Relaxed structures from a DFT study of interstitial N in a stack of monoclinic HfO2(010) between TiN(001) electrodes with 7.5 more O per nm²

They can include metastable forms and reference structures, such as a clean host or a free molecule. Learned potentials proposed many of the starting structures, and made any amorphous part.

A periodic cell (Hf56N61O128Ti60), relaxed in r2SCAN:
305
Lattice="10.59 0 0 3.6134 10.0883 0 0.1705 -0.6816 30.7804" pbc="T T T"
Ti 12.105 4.269 0.028
Ti 3.843 5.986 0.019
Ti 12.724 8.507 0.028
N 8.26 7.239 0.14
Ti 3.276 1.758 0.152
N 10.055 4.855 0.215
N 5.91 5.524 0.221
N 10.68 8.921 0.248
N 9.565 0.379 0.335
N 5.273 1.465 0.339
N 1.187 2.191 0.31
N 7.538 3.112 0.324
N 3.563 3.873 0.287
N 12.393 6.399 0.253
N 4.227 7.991 0.329
N 6.554 9.71 0.334
Ti 8.29 7.251 2.092
N 7.363 0.943 2.249
Ti 7.67 3.046 2.195
Ti 10.007 4.743 2.198
Ti 5.954 5.557 2.24
Ti 10.626 8.914 2.238
Ti 9.419 0.533 2.275
Ti 5.316 1.366 2.332
N 3.228 1.772 2.329
Ti 1.148 2.186 2.281
Ti 3.557 3.89 2.343
N 12.069 4.296 2.258
N 7.975 5.167 2.28
N 3.864 5.968 2.295
Ti 12.363 6.406 2.293
N 12.707 8.492 2.315
N 8.609 9.323 2.34
Ti 6.566 9.711 2.302
N 0.894 0.073 2.356
N 9.705 2.622 2.38
N 5.608 3.478 2.379
N 10.318 6.839 2.356
N 6.263 7.629 2.362
Ti 4.202 8.06 2.356
Ti 3.25 1.766 4.437
N 1.172 2.198 4.444
N 3.55 3.873 4.449
Ti 12.054 4.32 4.412
N 10.015 4.729 4.445
N 5.926 5.558 4.447
Ti 10.316 6.829 4.447
N 4.184 8.071 4.442
Ti 12.683 8.485 4.441
N 10.655 8.929 4.446
Ti 0.862 0.081 4.48
N 9.405 0.509 4.46
Ti 7.354 0.957 4.46
N 5.3 1.359 4.459
Ti 9.696 2.642 4.455
N 7.663 3.05 4.481
Ti 5.634 3.455 4.471
Ti 7.992 5.125 4.455
Ti 3.852 5.988 4.452
N 12.375 6.405 4.453
N 8.297 7.236 4.467
Ti 6.275 7.636 4.468
Ti 8.631 9.332 4.455
N 6.558 9.748 4.453
N 3.224 1.785 6.536
N 7.979 5.16 6.536
Ti 4.151 8.028 6.506
N 12.703 8.483 6.533
N 8.62 9.345 6.532
N 0.891 0.066 6.559
Ti 9.385 0.54 6.636
Ti 5.293 1.368 6.609
Ti 1.166 2.233 6.647
N 9.708 2.63 6.554
N 5.605 3.472 6.593
Ti 3.478 3.896 6.572
N 12.064 4.304 6.556
Ti 10.034 4.708 6.609
Ti 5.963 5.554 6.643
N 3.836 5.973 6.583
N 10.324 6.829 6.626
N 6.262 7.641 6.606
Ti 6.613 9.74 6.56
N 7.361 0.962 6.677
Ti 12.346 6.417 6.667
Ti 8.32 7.247 6.75
Ti 10.659 8.93 6.691
Ti 7.706 3.057 6.783
Ti 0.942 -0.11 8.585
N 9.466 0.286 8.619
N 5.164 1.447 8.573
N 1.231 2.089 8.561
N 3.489 3.931 8.589
N 5.778 5.616 8.573
N 4.188 8.031 8.625
N 10.679 8.943 8.634
N 6.551 9.705 8.596
N 7.523 3.088 8.717
N 10.121 4.868 8.707
N 12.405 6.461 8.672
N 8.293 7.455 8.7
Ti 3.889 6.014 8.836
Ti 5.516 3.431 8.863
Ti 6.276 7.629 8.978
Ti 7.425 0.917 9.095
Ti 3.128 1.828 9.213
Ti 10.185 6.985 9.328
Ti 12.72 8.428 9.31
Ti 12.149 4.325 9.353
Ti 8.469 9.625 9.48
N 10.123 3.882 9.677
Ti 8.198 4.626 9.91
Ti 10.305 1.877 10.01
O 0.906 0.396 10.451
O 6.342 0.395 10.515
O 8.55 1.281 10.647
O 2.469 2.936 10.643
O 5.389 3.33 10.647
O 3.725 0.773 10.711
O 3.886 5.932 10.8
O 11.289 7.813 10.791
O 6.037 7.988 10.814
O 6.847 5.605 10.906
O 9.342 6.088 10.884
O 11.986 5.207 10.994
O 13.597 8.447 11.015
O 8.586 8.554 11.079
O 8.361 3.791 11.493
O 10.53 2.434 11.716
Hf 5.131 4.827 11.945
Hf 4.817 9.139 11.938
Hf 10.296 4.562 12.04
Hf 12.862 6.791 12.121
Hf 10.264 9.172 12.069
Hf 7.635 7.002 12.188
Hf 3.131 1.926 12.315
Hf 8.454 2.048 12.542
O 1.63 0.72 13.026
O 6.894 0.801 13.099
O 4.527 3.263 13.249
O 11.385 5.829 13.286
O 6.148 5.922 13.286
O 3.515 5.665 13.4
O 3.734 8.192 13.421
O 11.715 8.31 13.388
O 6.404 8.374 13.391
O 1.95 3.191 13.498
O 8.768 5.73 13.499
O 9.069 8.262 13.494
O 9.528 0.742 13.666
O 4.212 0.779 13.662
O 7.175 3.227 13.663
O 9.8 3.36 13.716
Hf 11.142 1.901 14.384
Hf 5.764 1.944 14.462
Hf 10.272 6.932 14.549
Hf 4.993 6.99 14.54
Hf 3.116 4.179 14.876
Hf 7.642 9.247 14.896
Hf 12.939 9.214 14.903
Hf 8.398 4.196 15.013
O 0.455 0.194 15.579
O 5.729 0.23 15.618
O 4.776 5.286 15.647
O 10.039 5.327 15.768
O 4.33 2.817 15.95
O 1.686 2.81 15.986
O 3.539 7.841 16.036
O 6.192 7.891 15.968
O 11.492 7.877 15.968
O 6.965 2.824 16.088
O 9.63 2.817 16.117
O 8.827 7.869 16.059
O 2.144 5.305 16.264
O 7.407 5.356 16.339
O 3.076 0.239 16.353
O 8.378 0.231 16.354
Hf 5.76 4.231 17.076
Hf 11.064 4.18 17.078
Hf 4.962 9.265 17.07
Hf 10.263 9.261 17.068
Hf 3.08 1.948 17.48
Hf 8.373 1.944 17.526
Hf 7.556 7.013 17.527
Hf 12.842 6.972 17.502
O 1.366 0.894 18.177
O 6.663 0.869 18.212
O 5.841 5.939 18.231
O 11.163 5.906 18.234
O 4.503 3.33 18.517
O 1.869 3.335 18.617
O 9.809 3.341 18.592
O 3.687 8.379 18.554
O 6.338 8.396 18.614
O 8.992 8.389 18.569
O 11.64 8.368 18.612
O 7.151 3.346 18.653
O 3.205 5.915 18.939
O 4.005 0.896 18.974
O 9.311 0.879 18.99
O 8.495 5.925 18.956
Hf 11.027 1.943 19.659
Hf 5.729 1.953 19.654
Hf 4.902 7.003 19.658
Hf 10.206 6.99 19.654
Hf 3.134 4.212 20.085
Hf 8.432 4.209 20.1
Hf 12.901 9.248 20.093
Hf 7.611 9.264 20.088
O 0.425 0.218 20.773
O 5.707 0.24 20.788
O 4.834 5.293 20.808
O 10.13 5.295 20.822
O 1.704 2.823 21.135
O 6.176 7.866 21.127
O 11.469 7.861 21.137
O 4.35 2.828 21.181
O 6.994 2.823 21.153
O 9.648 2.814 21.197
O 3.531 7.873 21.23
O 8.827 7.88 21.211
O 2.19 5.284 21.528
O 7.475 5.291 21.535
O 3.059 0.225 21.562
O 8.355 0.221 21.565
Hf 5.785 4.223 22.233
Hf 11.077 4.207 22.228
Hf 4.959 9.255 22.255
Hf 10.25 9.26 22.252
Hf 3.083 1.941 22.66
Hf 8.371 1.936 22.674
Hf 7.563 7.014 22.668
Hf 12.854 6.996 22.68
O 1.36 0.88 23.382
O 6.652 0.875 23.408
O 5.909 5.889 23.481
O 11.212 5.869 23.461
O 4.508 3.346 23.688
O 9.798 3.346 23.684
O 6.356 8.396 23.736
O 8.999 8.396 23.745
O 1.849 3.312 23.766
O 7.134 3.313 23.774
O 3.704 8.396 23.785
O 11.645 8.376 23.767
O 8.601 5.917 24.018
O 4.007 0.91 24.145
O 9.287 0.884 24.147
O 3.29 5.921 24.054
Hf 10.99 1.953 24.826
Hf 4.938 7.027 24.844
Hf 10.236 6.998 24.817
Hf 5.696 1.963 24.852
Hf 3.071 4.227 25.161
Hf 8.347 4.26 25.16
Hf 7.565 9.293 25.296
Hf 12.878 9.264 25.318
O 5.582 0.315 26.114
O 10.855 0.331 26.053
O 9.543 2.948 26.229
O 6.171 7.993 26.217
O 1.627 2.796 26.339
O 6.895 2.881 26.336
O 4.306 3.01 26.279
O 9.827 5.494 26.267
O 4.502 5.553 26.292
O 8.851 7.938 26.297
O 11.525 7.869 26.265
O 12.468 5.249 26.391
O 7.199 5.346 26.389
O 3.571 7.973 26.453
O 8.163 0.285 26.692
O 2.904 0.382 26.657
Hf 10.272 9.115 27.333
Hf 5.019 9.283 27.345
Hf 10.981 4.158 27.515
Hf 5.706 4.404 27.569
Hf 8.298 2.08 27.67
Hf 2.79 6.477 27.709
Hf 8.283 6.514 27.723
Hf 3.157 2.125 27.785
O 10.009 2.632 28.619
O 11.645 5.71 28.637
O 4.913 2.82 28.711
O 6.573 5.929 28.689
O 9.928 7.493 28.743
O 9.226 5.053 28.843
O 0.595 0.287 28.93
O 1.906 3.3 28.909
O 7.246 3.423 28.91
O 4.009 5.364 28.89
O 7.644 8.139 28.882
O 12.964 7.939 29.032
O 5.224 8.168 29.038
O 6.275 -0.159 29.109
O 3.257 0.757 29.19
O 8.487 0.805 29.24
Ti 10.221 1.38 30.011
Ti 10.559 6.137 30.127
Ti 6.394 7.041 30.237
Ti 8.838 8.609 30.197
Ti 8.225 4.364 30.416
Ti 5.746 2.864 30.452
Ti 4.797 9.263 30.545
Ti 7.42 0.308 30.69

A periodic cell (Hf56N61O128Ti60), relaxed in r2SCAN:
305
Lattice="10.59 0 0 3.6134 10.0883 0 0.1705 -0.6816 30.7804" pbc="T T T"
Ti 1.558 4.28 0.017
Ti 3.863 6.001 0.029
Ti 12.728 8.513 0.026
N 8.266 7.258 0.14
Ti 3.277 1.758 0.151
N 10.067 4.878 0.203
N 5.932 5.528 0.222
N 12.409 6.403 0.243
N 10.687 8.919 0.242
N 9.576 0.39 0.322
N 5.279 1.471 0.337
N 1.199 2.198 0.305
N 7.542 3.13 0.324
N 3.567 3.888 0.286
N 4.239 8.004 0.328
N 6.562 9.723 0.333
Ti 10.002 4.76 2.115
Ti 8.296 7.259 2.093
N 7.369 0.949 2.23
Ti 7.666 3.057 2.218
Ti 10.633 8.935 2.234
N 0.9 0.087 2.347
Ti 9.429 0.527 2.266
Ti 5.318 1.375 2.327
N 3.236 1.786 2.328
Ti 1.148 2.209 2.28
N 12.066 4.315 2.254
N 7.991 5.18 2.281
Ti 5.955 5.574 2.251
N 3.877 5.981 2.295
Ti 12.381 6.418 2.293
N 12.716 8.502 2.302
N 8.615 9.333 2.335
Ti 6.573 9.72 2.308
N 9.715 2.647 2.377
N 5.612 3.49 2.375
Ti 3.587 3.898 2.354
N 10.326 6.839 2.363
N 6.271 7.641 2.364
Ti 4.215 8.069 2.355
N 9.411 0.525 4.433
Ti 7.356 0.954 4.437
Ti 3.25 1.774 4.435
N 1.18 2.213 4.438
Ti 9.703 2.667 4.446
Ti 12.054 4.344 4.421
Ti 12.693 8.492 4.428
N 10.659 8.929 4.436
Ti 0.874 0.091 4.46
N 5.305 1.368 4.451
N 7.676 3.064 4.478
Ti 5.637 3.478 4.482
N 3.548 3.897 4.453
N 10.024 4.742 4.46
Ti 8.008 5.146 4.477
N 5.94 5.568 4.458
Ti 3.862 6.006 4.455
N 12.382 6.415 4.462
Ti 10.327 6.827 4.45
N 8.301 7.251 4.467
Ti 6.277 7.656 4.479
N 4.189 8.088 4.457
Ti 8.628 9.331 4.451
N 6.558 9.763 4.454
N 3.221 1.806 6.545
N 9.723 2.611 6.526
N 12.069 4.322 6.487
N 7.985 5.179 6.519
Ti 4.162 8.079 6.547
N 12.709 8.514 6.525
N 8.615 9.359 6.519
N 0.888 0.111 6.567
Ti 9.398 0.519 6.597
N 7.352 0.943 6.611
Ti 5.282 1.343 6.574
Ti 1.173 2.257 6.617
N 5.612 3.472 6.614
Ti 3.494 3.917 6.563
N 3.861 5.998 6.614
N 10.327 6.853 6.606
N 6.26 7.669 6.626
Ti 6.58 9.783 6.561
Ti 7.695 3.002 6.69
Ti 5.982 5.57 6.678
Ti 12.363 6.443 6.713
Ti 10.669 8.949 6.687
Ti 8.331 7.279 6.762
Ti 10.023 4.723 6.873
N 9.449 0.406 8.569
N 5.164 1.402 8.594
N 1.187 2.215 8.596
N 3.512 3.943 8.607
N 5.875 5.59 8.623
N 4.204 8.104 8.637
N 10.702 8.96 8.639
N 6.543 9.76 8.607
Ti 0.898 0.072 8.744
N 7.576 2.859 8.689
N 12.512 6.638 8.666
N 8.3 7.524 8.695
Ti 5.479 3.381 8.777
N 9.477 4.291 8.776
N 10.595 5.074 8.779
Ti 3.925 6.033 8.88
Ti 6.251 7.76 8.936
Ti 7.351 0.884 9.122
Ti 3.207 1.727 9.226
Ti 10.199 7.007 9.34
Ti 12.752 8.469 9.303
Ti 9.777 2.36 9.467
Ti 8.459 9.599 9.494
Ti 1.692 4.062 9.583
Ti 7.785 4.596 9.9
O 0.938 0.408 10.507
O 6.321 0.388 10.581
O 5.74 3.474 10.579
O 8.605 1.214 10.659
O 2.817 2.955 10.732
O 3.729 0.681 10.771
O 10.838 3.126 10.779
O 3.934 5.93 10.819
O 9.265 6.02 10.795
O 11.269 7.798 10.834
O 6.058 8.008 10.815
O 13.599 8.433 11.033
O 12.048 5.246 11.074
O 6.797 5.642 11.093
O 8.599 8.501 11.115
O 8.487 3.637 11.241
Hf 4.787 9.13 11.92
Hf 10.283 4.708 12.013
Hf 5.126 4.791 11.998
Hf 12.872 6.8 12.144
Hf 10.246 9.138 12.08
Hf 7.592 7.068 12.239
Hf 3.103 1.831 12.379
Hf 8.375 1.982 12.501
O 1.546 0.715 13.061
O 6.87 0.776 13.148
O 4.523 3.201 13.25
O 11.388 5.841 13.338
O 3.503 5.635 13.427
O 6.117 5.897 13.371
O 3.71 8.175 13.444
O 11.693 8.311 13.417
O 6.377 8.379 13.425
O 1.933 3.146 13.532
O 9.819 3.243 13.464
O 8.776 5.704 13.464
O 9.05 8.248 13.537
O 9.512 0.735 13.627
O 7.158 3.243 13.576
O 4.206 0.738 13.707
Hf 11.11 1.896 14.445
Hf 5.758 1.931 14.473
Hf 10.273 6.944 14.58
Hf 4.962 6.979 14.569
Hf 3.105 4.162 14.887
Hf 8.405 4.189 14.941
Hf 7.633 9.223 14.941
Hf 12.931 9.206 14.896
O 0.428 0.184 15.603
O 5.708 0.22 15.655
O 4.747 5.275 15.687
O 10.039 5.282 15.724
O 1.685 2.798 16.019
O 4.331 2.798 15.956
O 6.979 2.813 16.039
O 9.635 2.794 16.011
O 6.184 7.873 15.992
O 11.489 7.871 15.985
O 3.524 7.839 16.054
O 8.829 7.841 16.081
O 8.364 0.227 16.338
O 2.131 5.298 16.262
O 7.424 5.32 16.3
O 3.056 0.23 16.367
Hf 5.767 4.21 17.069
Hf 11.066 4.18 17.074
Hf 4.955 9.254 17.088
Hf 10.262 9.254 17.086
Hf 3.081 1.939 17.495
Hf 8.38 1.934 17.5
Hf 7.553 6.982 17.529
Hf 12.843 6.962 17.511
O 1.374 0.88 18.194
O 6.682 0.868 18.213
O 5.852 5.911 18.229
O 11.154 5.9 18.222
O 4.507 3.318 18.516
O 9.802 3.318 18.541
O 1.865 3.33 18.623
O 7.159 3.332 18.631
O 3.69 8.365 18.565
O 6.341 8.373 18.617
O 8.99 8.375 18.575
O 11.643 8.358 18.616
O 3.208 5.9 18.937
O 8.502 5.906 18.947
O 4.016 0.879 18.97
O 9.315 0.867 18.968
Hf 5.733 1.943 19.655
Hf 11.022 1.936 19.659
Hf 4.906 6.987 19.661
Hf 10.206 6.983 19.66
Hf 3.134 4.201 20.091
Hf 8.427 4.198 20.095
Hf 12.903 9.244 20.095
Hf 7.611 9.251 20.092
O 0.419 0.216 20.775
O 5.709 0.229 20.785
O 4.835 5.282 20.808
O 10.133 5.278 20.807
O 1.703 2.814 21.134
O 6.994 2.818 21.142
O 6.176 7.857 21.126
O 11.47 7.855 21.134
O 4.351 2.817 21.178
O 9.644 2.807 21.178
O 3.534 7.866 21.226
O 8.829 7.867 21.208
O 2.19 5.278 21.523
O 7.478 5.283 21.525
O 3.058 0.218 21.557
O 8.353 0.219 21.557
Hf 5.787 4.214 22.235
Hf 11.079 4.201 22.227
Hf 4.96 9.249 22.256
Hf 10.252 9.254 22.255
Hf 3.084 1.933 22.662
Hf 8.373 1.93 22.674
Hf 7.564 7.006 22.67
Hf 12.857 6.99 22.68
O 1.363 0.873 23.381
O 6.655 0.871 23.404
O 5.912 5.882 23.476
O 11.212 5.866 23.454
O 4.509 3.341 23.683
O 9.798 3.338 23.671
O 6.358 8.39 23.732
O 8.999 8.389 23.739
O 1.85 3.309 23.76
O 7.136 3.31 23.766
O 3.705 8.39 23.781
O 11.647 8.372 23.761
O 3.293 5.915 24.047
O 8.602 5.911 24.014
O 4.011 0.903 24.14
O 9.289 0.878 24.139
Hf 10.99 1.952 24.825
Hf 4.938 7.022 24.844
Hf 10.237 6.995 24.817
Hf 5.698 1.962 24.855
Hf 3.071 4.222 25.163
Hf 8.344 4.258 25.164
Hf 7.566 9.29 25.297
Hf 12.878 9.261 25.317
O 10.854 0.329 26.048
O 5.581 0.314 26.111
O 9.547 2.945 26.219
O 6.172 7.989 26.213
O 1.63 2.797 26.331
O 6.901 2.879 26.328
O 4.309 3.003 26.271
O 4.505 5.546 26.284
O 9.829 5.491 26.26
O 8.854 7.937 26.29
O 11.524 7.871 26.257
O 7.202 5.346 26.391
O 12.472 5.252 26.388
O 3.572 7.968 26.447
O 8.168 0.284 26.689
O 2.903 0.377 26.651
Hf 10.274 9.117 27.334
Hf 5.018 9.281 27.343
Hf 10.983 4.162 27.513
Hf 5.705 4.413 27.58
Hf 8.303 2.08 27.669
Hf 2.796 6.475 27.716
Hf 8.287 6.519 27.726
Hf 3.162 2.122 27.781
O 10.015 2.641 28.612
O 11.648 5.712 28.632
O 4.911 2.825 28.709
O 6.585 5.932 28.696
O 9.935 7.499 28.735
O 9.224 5.059 28.84
O 0.608 0.299 28.921
O 1.917 3.305 28.897
O 7.242 3.422 28.9
O 4.027 5.37 28.886
O 7.654 8.147 28.882
O 12.972 7.943 29.025
O 5.233 8.176 29.036
O 6.288 -0.149 29.106
O 3.272 0.76 29.186
O 8.498 0.816 29.24
Ti 10.234 1.39 30.007
Ti 10.559 6.144 30.123
Ti 6.408 7.064 30.241
Ti 8.853 8.621 30.2
Ti 8.18 4.372 30.408
Ti 5.743 2.861 30.456
Ti 4.803 9.275 30.542
Ti 7.432 0.329 30.696

A periodic cell (Hf56N61O128Ti60), relaxed in r2SCAN:
305
Lattice="10.59 0 0 3.6134 10.0883 0 0.1705 -0.6816 30.7804" pbc="T T T"
Ti 1.552 4.244 0.017
Ti 3.862 5.965 0.019
Ti 12.736 8.476 0.022
Ti 3.272 1.723 0.142
N 8.269 7.229 0.137
N 10.079 4.825 0.179
N 5.932 5.485 0.218
N 12.414 6.375 0.237
N 10.695 8.886 0.238
N 9.561 0.369 0.324
N 5.285 1.433 0.333
N 1.206 2.159 0.298
N 7.556 3.082 0.311
N 3.573 3.852 0.278
N 4.24 7.97 0.323
N 6.562 9.699 0.329
Ti 10 4.719 2.107
Ti 8.304 7.221 2.08
N 7.374 0.906 2.235
Ti 7.676 3.016 2.209
N 12.076 4.275 2.24
Ti 5.965 5.536 2.235
Ti 10.639 8.892 2.221
N 0.904 0.04 2.338
Ti 9.436 0.489 2.263
Ti 5.324 1.326 2.307
N 3.247 1.745 2.318
Ti 1.155 2.18 2.292
Ti 3.596 3.855 2.339
N 7.996 5.14 2.252
N 3.885 5.94 2.285
Ti 12.382 6.367 2.289
N 10.33 6.803 2.338
Ti 4.22 8.033 2.34
N 12.721 8.466 2.305
N 8.623 9.296 2.331
Ti 6.573 9.685 2.302
N 9.716 2.602 2.355
N 5.617 3.452 2.361
N 6.277 7.603 2.358
N 9.411 0.482 4.441
Ti 7.377 0.919 4.44
N 5.319 1.33 4.443
Ti 3.264 1.736 4.42
N 1.183 2.168 4.413
Ti 9.703 2.66 4.428
N 3.555 3.852 4.437
Ti 12.043 4.321 4.399
N 10.034 4.699 4.357
N 5.959 5.525 4.446
Ti 10.336 6.756 4.441
N 4.192 8.037 4.432
Ti 12.676 8.436 4.43
N 10.665 8.883 4.434
N 6.569 9.721 4.441
Ti 0.86 0.04 4.465
N 7.68 3.018 4.463
Ti 5.654 3.434 4.461
Ti 8.033 5.082 4.465
Ti 3.877 5.953 4.451
N 12.392 6.372 4.451
N 8.311 7.209 4.485
Ti 6.293 7.613 4.473
Ti 8.652 9.294 4.454
N 0.882 0.044 6.541
N 3.228 1.768 6.522
Ti 1.158 2.225 6.482
N 9.715 2.596 6.509
Ti 3.531 3.851 6.547
N 12.051 4.277 6.509
N 8.04 5.104 6.521
Ti 4.162 8.008 6.502
N 12.705 8.44 6.532
N 8.626 9.327 6.517
Ti 6.593 9.744 6.535
Ti 9.388 0.482 6.613
N 7.366 0.907 6.64
Ti 5.298 1.316 6.583
N 5.623 3.449 6.576
Ti 6.008 5.53 6.645
N 3.886 5.936 6.591
N 10.351 6.762 6.562
N 6.269 7.628 6.599
Ti 7.724 3 6.681
Ti 12.336 6.343 6.662
Ti 8.362 7.207 6.699
Ti 10.677 8.891 6.733
Ti 10.036 4.63 7.222
N 1.187 2.119 8.533
Ti 0.871 -0.102 8.571
N 9.438 0.253 8.6
N 5.155 1.432 8.553
N 3.573 3.889 8.563
N 5.935 5.572 8.61
N 4.192 8.027 8.613
N 10.671 8.922 8.649
N 6.505 9.793 8.588
N 7.575 2.982 8.683
N 12.521 6.365 8.683
N 8.202 7.674 8.677
Ti 5.544 3.392 8.831
Ti 3.987 6.011 8.78
N 10.981 3.262 8.857
N 9.537 5.345 8.89
Ti 6.272 7.734 8.92
Ti 7.483 0.891 9.111
Ti 3.186 1.808 9.18
Ti 12.689 8.325 9.299
Ti 8.442 9.694 9.424
Ti 1.854 4.39 9.527
Ti 9.821 7.146 9.613
Ti 7.98 4.63 9.76
Ti 10.304 1.857 10.125
O 0.872 0.367 10.474
O 6.35 0.436 10.513
O 5.522 3.342 10.625
O 3.712 0.751 10.727
O 8.618 1.131 10.74
O 2.598 2.976 10.657
O 3.861 5.812 10.763
O 11.347 7.865 10.827
O 6.09 7.967 10.816
O 13.666 8.35 11.001
O 8.713 8.484 10.962
O 11.924 5.216 11.113
O 6.884 5.524 11.051
O 8.67 3.677 11.154
O 9.343 6.204 11.242
O 10.716 2.55 11.702
Hf 4.828 9.105 11.929
Hf 5.141 4.799 11.957
Hf 10.294 9.208 12.066
Hf 10.294 4.658 12.188
Hf 12.863 6.818 12.169
Hf 7.624 7.012 12.231
Hf 3.096 1.902 12.341
Hf 8.446 2.092 12.529
O 1.601 0.703 13.046
O 6.894 0.853 13.103
O 4.511 3.253 13.242
O 6.112 5.956 13.311
O 3.51 5.673 13.418
O 11.411 5.858 13.434
O 3.717 8.209 13.435
O 11.704 8.349 13.41
O 6.389 8.406 13.418
O 1.952 3.184 13.536
O 9.054 8.301 13.474
O 7.163 3.312 13.576
O 8.734 5.738 13.614
O 4.21 0.792 13.666
O 9.505 0.787 13.661
O 9.764 3.354 13.719
Hf 11.133 1.905 14.405
Hf 5.762 1.978 14.443
Hf 4.973 7.009 14.561
Hf 10.23 6.977 14.604
Hf 3.099 4.205 14.898
Hf 12.922 9.244 14.913
Hf 7.626 9.274 14.907
Hf 8.377 4.211 15.045
O 0.437 0.212 15.59
O 5.721 0.258 15.616
O 4.755 5.308 15.672
O 10.007 5.347 15.816
O 1.67 2.826 16.009
O 4.319 2.836 15.955
O 3.513 7.869 16.05
O 6.174 7.908 15.989
O 11.474 7.906 15.992
O 6.957 2.846 16.051
O 9.624 2.828 16.127
O 8.803 7.898 16.067
O 2.129 5.32 16.288
O 3.056 0.261 16.356
O 8.362 0.256 16.358
O 7.382 5.369 16.358
Hf 5.743 4.243 17.086
Hf 11.053 4.197 17.099
Hf 4.946 9.279 17.086
Hf 10.244 9.293 17.08
Hf 3.068 1.967 17.489
Hf 8.369 1.959 17.537
Hf 7.535 7.027 17.542
Hf 12.827 6.991 17.519
O 1.356 0.907 18.188
O 6.651 0.895 18.215
O 5.826 5.949 18.245
O 11.157 5.921 18.256
O 4.49 3.344 18.525
O 1.857 3.347 18.631
O 7.141 3.361 18.644
O 9.797 3.353 18.603
O 3.673 8.391 18.565
O 6.322 8.411 18.625
O 8.977 8.403 18.573
O 11.623 8.391 18.622
O 3.995 0.907 18.976
O 9.301 0.89 18.991
O 3.193 5.928 18.95
O 8.482 5.939 18.963
Hf 5.714 1.968 19.663
Hf 11.017 1.954 19.671
Hf 4.887 7.014 19.672
Hf 10.191 7.005 19.665
Hf 3.121 4.225 20.096
Hf 8.42 4.223 20.106
Hf 7.599 9.278 20.096
Hf 12.888 9.26 20.102
O 0.41 0.23 20.783
O 5.695 0.253 20.792
O 4.82 5.305 20.82
O 10.113 5.307 20.831
O 1.693 2.832 21.143
O 6.165 7.876 21.134
O 11.458 7.871 21.142
O 4.339 2.838 21.185
O 6.984 2.836 21.151
O 9.636 2.824 21.2
O 3.518 7.884 21.235
O 8.814 7.894 21.215
O 7.461 5.303 21.536
O 12.764 5.295 21.53
O 3.045 0.236 21.564
O 8.339 0.234 21.564
Hf 5.776 4.232 22.24
Hf 11.065 4.216 22.233
Hf 4.948 9.262 22.262
Hf 10.239 9.269 22.258
Hf 3.075 1.948 22.668
Hf 8.363 1.944 22.68
Hf 7.553 7.022 22.674
Hf 12.845 7.002 22.686
O 1.356 0.884 23.389
O 6.646 0.881 23.413
O 5.903 5.895 23.486
O 11.205 5.875 23.466
O 4.501 3.35 23.691
O 9.79 3.35 23.685
O 6.346 8.402 23.739
O 8.989 8.4 23.747
O 1.84 3.32 23.765
O 7.126 3.321 23.772
O 3.695 8.4 23.787
O 11.635 8.383 23.765
O 8.592 5.921 24.018
O 4.002 0.912 24.145
O 9.283 0.886 24.14
O 3.284 5.925 24.053
Hf 10.982 1.958 24.829
Hf 10.226 7.002 24.819
Hf 5.689 1.967 24.859
Hf 4.93 7.032 24.85
Hf 3.065 4.229 25.163
Hf 8.338 4.264 25.164
Hf 7.554 9.296 25.301
Hf 12.869 9.266 25.317
O 5.564 0.32 26.121
O 10.837 0.337 26.059
O 9.54 2.951 26.223
O 6.161 7.995 26.22
O 1.626 2.799 26.331
O 6.896 2.88 26.332
O 4.304 3.014 26.278
O 9.82 5.495 26.265
O 4.496 5.554 26.293
O 8.841 7.938 26.296
O 11.516 7.873 26.259
O 7.191 5.348 26.392
O 12.461 5.254 26.385
O 3.562 7.973 26.451
O 2.884 0.384 26.647
O 8.147 0.287 26.675
Hf 10.264 9.114 27.329
Hf 5.004 9.287 27.35
Hf 10.98 4.155 27.513
Hf 5.702 4.405 27.577
Hf 8.304 2.072 27.663
Hf 2.801 6.465 27.709
Hf 8.285 6.51 27.727
Hf 3.162 2.116 27.779
O 10.018 2.621 28.605
O 11.651 5.703 28.631
O 4.921 2.804 28.705
O 6.582 5.922 28.7
O 9.934 7.485 28.737
O 9.225 5.043 28.837
O 0.595 0.289 28.934
O 1.916 3.292 28.895
O 7.247 3.407 28.903
O 4.025 5.346 28.881
O 7.654 8.135 28.887
O 12.983 7.927 29.027
O 5.23 8.172 29.038
O 6.297 -0.167 29.109
O 3.275 0.741 29.175
O 8.508 0.786 29.22
Ti 10.221 1.395 30.023
Ti 10.564 6.12 30.119
Ti 6.401 7.06 30.235
Ti 8.86 8.6 30.203
Ti 5.751 2.827 30.448
Ti 8.192 4.344 30.407
Ti 4.79 9.274 30.546
Ti 7.455 0.294 30.679
